Relaxed crystal structures

YPO4 (P21/c), relaxed in r2SCAN:
{"group": "P2_1/n", "cell": {"a": 6.589, "b": 6.777, "c": 6.292, "beta": 104.25}, "sites": [["Y", "4e", 0.2816, 0.1522, 0.093], ["P", "4e", 0.3019, 0.1604, 0.6129], ["O", "4e", 0.2524, 0.0014, 0.4331], ["O", "4e", 0.3856, 0.3384, 0.5064], ["O", "4e", 0.472, 0.0993, 0.8167], ["O", "4e", 0.1179, 0.2085, 0.7124]]}
